Relaxed structures: P-3m1 MgBr2(0001) on I-42d CuGaS2(110)

10 cells of MgBr2(0001) on 3 of CuGaS2(110), with [1-100] along [1-11]; the film is strained by −2.6% and −4.5% in the plane and +2.8% along its normal. The learned potential PET-MAD placed the film on the substrate, for up to three pairs of terminations. DFT then relaxed up to 6 Å on each side of the interface, with the rest of the substrate held and the rest of the film rigid, and the same atoms of each slab alone.

The interface (60 Br, 36 Cu, 36 Ga, 30 Mg and 72 S atoms), relaxed in r2SCAN+rVV10:
234
Lattice="6.4373 0 0 0.2435 18.2918 0 0 0 53.76" pbc="T T F"
S 3.248 2.337 6.773
S 1.183 8.434 6.773
S 5.556 14.531 6.773
S 5.389 5.406 7.097
S 3.324 11.504 7.097
S 1.26 17.601 7.097
Ga 2.929 0.373 7.618
Cu 5.068 3.237 7.626
Ga 0.864 6.47 7.618
Cu 3.003 9.334 7.626
Ga 5.237 12.568 7.618
Cu 0.939 15.431 7.626
Cu 2.353 2.87 8.794
Cu 0.289 8.968 8.794
Cu 4.661 15.065 8.794
S 0.088 2.283 9.005
S 2.195 5.25 8.972
Ga 4.312 6.092 8.97
S 4.461 8.38 9.005
S 6.568 11.347 8.972
Ga 2.247 12.189 8.97
S 2.397 14.477 9.005
S 4.503 17.445 8.972
Ga 6.62 18.287 8.97
S 3.263 2.287 10.839
Ga 5.424 3.061 10.849
Cu 1.143 6.093 10.834
S 1.199 8.384 10.839
Ga 3.359 9.158 10.849
Cu 5.516 12.19 10.834
S 5.572 14.482 10.839
Ga 1.295 15.255 10.849
Cu 3.451 18.287 10.834
S 5.42 5.346 10.856
S 3.355 11.443 10.856
S 1.29 17.541 10.856
Cu 0 0 12.725
S 6.467 2.285 12.726
Ga 2.186 3.049 12.725
S 2.218 5.337 12.723
Cu 4.373 6.097 12.725
S 4.402 8.382 12.726
Ga 0.122 9.146 12.725
S 0.153 11.434 12.723
Cu 2.308 12.194 12.725
S 2.337 14.48 12.726
Ga 4.495 15.243 12.725
S 4.526 17.531 12.723
Ga 3.219 0 14.601
S 3.25 2.288 14.602
Cu 5.405 3.049 14.601
S 5.434 5.334 14.599
Ga 1.154 6.097 14.601
S 1.185 8.385 14.602
Cu 3.34 9.146 14.601
S 3.37 11.431 14.599
Ga 5.527 12.194 14.601
S 5.558 14.482 14.602
Cu 1.276 15.243 14.601
S 1.305 17.528 14.599
Ga 0 0 16.476
S 0.031 2.288 16.475
Cu 2.186 3.049 16.476
S 2.216 5.334 16.478
Ga 4.373 6.097 16.476
S 4.404 8.385 16.475
Cu 0.122 9.146 16.476
S 6.588 11.431 16.478
Ga 2.308 12.194 16.476
S 2.34 14.482 16.475
Cu 4.495 15.243 16.476
S 4.524 17.528 16.478
Cu 3.219 0 18.352
S 3.248 2.285 18.35
Ga 5.405 3.049 18.352
S 5.436 5.337 18.354
Cu 1.154 6.097 18.352
S 1.183 8.382 18.35
Ga 3.34 9.146 18.352
S 3.372 11.434 18.354
Cu 5.527 12.194 18.352
S 5.556 14.48 18.35
Ga 1.276 15.243 18.352
S 1.307 17.531 18.354
Cu 0 0 20.228
S 6.467 2.285 20.23
Ga 2.186 3.049 20.228
S 2.218 5.337 20.226
Cu 4.373 6.097 20.228
S 4.402 8.382 20.23
Ga 0.122 9.146 20.228
S 0.153 11.434 20.226
Cu 2.308 12.194 20.228
S 2.337 14.48 20.23
Ga 4.495 15.243 20.228
S 4.526 17.531 20.226
Ga 3.219 0 22.104
S 3.25 2.288 22.105
Cu 5.405 3.049 22.104
S 5.434 5.334 22.102
Ga 1.154 6.097 22.104
S 1.185 8.385 22.105
Cu 3.34 9.146 22.104
S 3.37 11.431 22.102
Ga 5.527 12.194 22.104
S 5.558 14.482 22.105
Cu 1.276 15.243 22.104
S 1.305 17.528 22.102
Ga 0.015 0.011 23.972
S 6.45 2.295 23.969
Cu 2.177 3.039 23.991
S 2.23 5.338 23.991
Ga 4.388 6.111 23.971
S 4.391 8.396 23.969
Cu 6.556 9.131 23.996
S 0.167 11.43 23.986
Ga 2.323 12.209 23.971
S 2.322 14.492 23.975
Cu 4.486 15.233 23.991
S 4.538 17.53 23.988
S 3.228 2.2 25.85
Ga 5.349 3.041 25.849
S 5.487 5.33 25.821
S 3.42 11.43 25.823
S 5.545 14.39 25.843
S 1.359 17.522 25.823
S 1.178 8.297 25.854
Ga 3.298 9.141 25.854
Ga 1.229 15.233 25.865
Cu 1.29 5.938 26.036
Cu 5.661 12.038 26.017
Cu 3.595 18.138 26.024
Cu 6.127 0.175 27.244
Ga 1.907 3.406 27.225
Cu 4.064 6.275 27.246
Ga 6.293 9.516 27.215
Cu 1.999 12.374 27.249
Ga 4.226 15.586 27.224
S 6.415 2.353 27.726
S 4.374 8.454 27.727
S 2.298 14.547 27.747
S 2.217 5.392 28.033
S 6.576 11.507 28.02
S 4.522 17.576 28.015
Br 3.921 11.66 31.048
Br 0.735 13.513 31.047
Br 3.992 15.354 31.044
Br 0.803 17.212 31.044
Br 3.794 0.774 31.138
Br 0.677 9.808 31.136
Br 0.603 2.575 31.188
Br 3.841 4.382 31.196
Br 0.613 6.201 31.206
Br 3.854 7.995 31.195
Mg 1.788 11.684 32.61
Mg 5.029 13.506 32.587
Mg 1.836 15.349 32.579
Mg 5.098 17.183 32.603
Mg 1.654 0.715 32.675
Mg 4.89 2.55 32.736
Mg 1.698 4.376 32.746
Mg 1.722 8.02 32.745
Mg 4.966 9.853 32.668
Mg 4.93 6.197 32.762
Br 2.893 13.519 34.138
Br 6.141 15.335 34.136
Br 5.95 0.673 34.216
Br 2.833 9.889 34.222
Br 6.082 11.701 34.165
Br 2.954 17.142 34.16
Br 2.747 2.519 34.273
Br 5.99 4.359 34.296
Br 2.784 6.197 34.299
Br 6.018 8.051 34.279
Br 3.813 0.689 37.523
Br 0.619 2.518 37.523
Br 3.861 4.348 37.523
Br 0.667 6.177 37.523
Br 3.91 8.006 37.523
Br 0.716 9.835 37.523
Br 3.959 11.664 37.523
Br 0.765 13.493 37.523
Br 4.008 15.323 37.523
Br 0.813 17.152 37.523
Mg 1.672 0.686 39.068
Mg 4.915 2.515 39.068
Mg 1.72 4.345 39.068
Mg 4.963 6.174 39.068
Mg 1.769 8.003 39.068
Mg 5.012 9.832 39.068
Mg 1.818 11.661 39.068
Mg 5.061 13.491 39.068
Mg 1.867 15.32 39.068
Mg 5.109 17.149 39.068
Br 5.967 0.682 40.613
Br 2.773 2.511 40.613
Br 6.016 4.34 40.613
Br 2.822 6.169 40.613
Br 6.065 7.998 40.613
Br 2.87 9.827 40.613
Br 6.113 11.657 40.613
Br 2.919 13.486 40.613
Br 6.162 15.315 40.613
Br 2.968 17.144 40.613
Br 3.825 0.673 43.922
Br 0.631 2.502 43.922
Br 3.874 4.331 43.922
Br 0.679 6.16 43.922
Br 3.922 7.99 43.922
Br 0.728 9.819 43.922
Br 3.971 11.648 43.922
Br 0.777 13.477 43.922
Br 4.02 15.306 43.922
Br 0.825 17.136 43.922
Mg 1.682 0.669 45.467
Mg 4.926 2.498 45.467
Mg 1.731 4.327 45.467
Mg 4.974 6.156 45.467
Mg 1.78 7.986 45.467
Mg 5.023 9.815 45.467
Mg 1.828 11.644 45.467
Mg 5.072 13.473 45.467
Mg 1.877 15.302 45.467
Mg 5.12 17.132 45.467
Br 5.982 0.664 47.021
Br 2.788 2.493 47.021
Br 6.03 4.322 47.021
Br 2.836 6.151 47.021
Br 6.079 7.98 47.021
Br 2.885 9.81 47.021
Br 6.128 11.639 47.021
Br 2.934 13.468 47.021
Br 6.177 15.297 47.021
Br 2.982 17.126 47.021

The strained slab of P-3m1 MgBr2(0001) alone (60 Br and 30 Mg atoms), relaxed in r2SCAN+rVV10:
90
Lattice="6.4373 0 0 0.2435 18.2918 0 0 0 30.24" pbc="T T F"
Br 3.798 0.703 7.173
Br 0.603 2.532 7.173
Br 3.846 4.362 7.173
Br 0.652 6.191 7.173
Br 3.895 8.02 7.173
Br 0.701 9.849 7.173
Br 3.944 11.678 7.173
Br 0.75 13.508 7.173
Br 3.993 15.337 7.173
Br 0.798 17.166 7.173
Mg 1.657 0.701 8.725
Mg 4.9 2.53 8.725
Mg 1.705 4.359 8.725
Mg 4.948 6.188 8.725
Mg 1.754 8.017 8.725
Mg 4.997 9.846 8.725
Mg 1.803 11.676 8.725
Mg 5.046 13.505 8.725
Mg 1.851 15.334 8.725
Mg 5.095 17.163 8.725
Br 5.955 0.694 10.268
Br 2.761 2.523 10.268
Br 6.004 4.353 10.268
Br 2.809 6.182 10.268
Br 6.052 8.011 10.268
Br 2.858 9.84 10.268
Br 6.101 11.669 10.268
Br 2.907 13.498 10.268
Br 6.15 15.328 10.268
Br 2.956 17.157 10.268
Br 3.813 0.691 13.569
Br 0.618 2.52 13.569
Br 3.861 4.349 13.569
Br 0.667 6.178 13.569
Br 3.91 8.007 13.569
Br 0.716 9.836 13.569
Br 3.959 11.666 13.569
Br 0.764 13.495 13.569
Br 4.008 15.324 13.569
Br 0.813 17.153 13.569
Mg 1.672 0.688 15.114
Mg 4.915 2.517 15.114
Mg 1.72 4.346 15.114
Mg 4.963 6.175 15.114
Mg 1.769 8.004 15.114
Mg 5.012 9.834 15.114
Mg 1.818 11.663 15.114
Mg 5.061 13.492 15.114
Mg 1.866 15.321 15.114
Mg 5.109 17.15 15.114
Br 5.967 0.683 16.66
Br 2.773 2.512 16.66
Br 6.016 4.341 16.66
Br 2.822 6.171 16.66
Br 6.065 8 16.66
Br 2.87 9.829 16.66
Br 6.113 11.658 16.66
Br 2.919 13.487 16.66
Br 6.162 15.316 16.66
Br 2.968 17.146 16.66
Br 3.825 0.674 19.968
Br 0.63 2.504 19.968
Br 3.874 4.333 19.968
Br 0.679 6.162 19.968
Br 3.922 7.991 19.968
Br 0.728 9.82 19.968
Br 3.971 11.649 19.968
Br 0.777 13.479 19.968
Br 4.02 15.308 19.968
Br 0.825 17.137 19.968
Mg 1.682 0.67 21.514
Mg 4.925 2.5 21.514
Mg 1.731 4.329 21.514
Mg 4.974 6.158 21.514
Mg 1.78 7.987 21.514
Mg 5.023 9.816 21.514
Mg 1.828 11.645 21.514
Mg 5.072 13.475 21.514
Mg 1.877 15.304 21.514
Mg 5.12 17.133 21.514
Br 5.982 0.665 23.067
Br 2.787 2.494 23.067
Br 6.03 4.324 23.067
Br 2.836 6.153 23.067
Br 6.079 7.982 23.067
Br 2.885 9.811 23.067
Br 6.128 11.64 23.067
Br 2.933 13.469 23.067
Br 6.176 15.299 23.067
Br 2.982 17.128 23.067
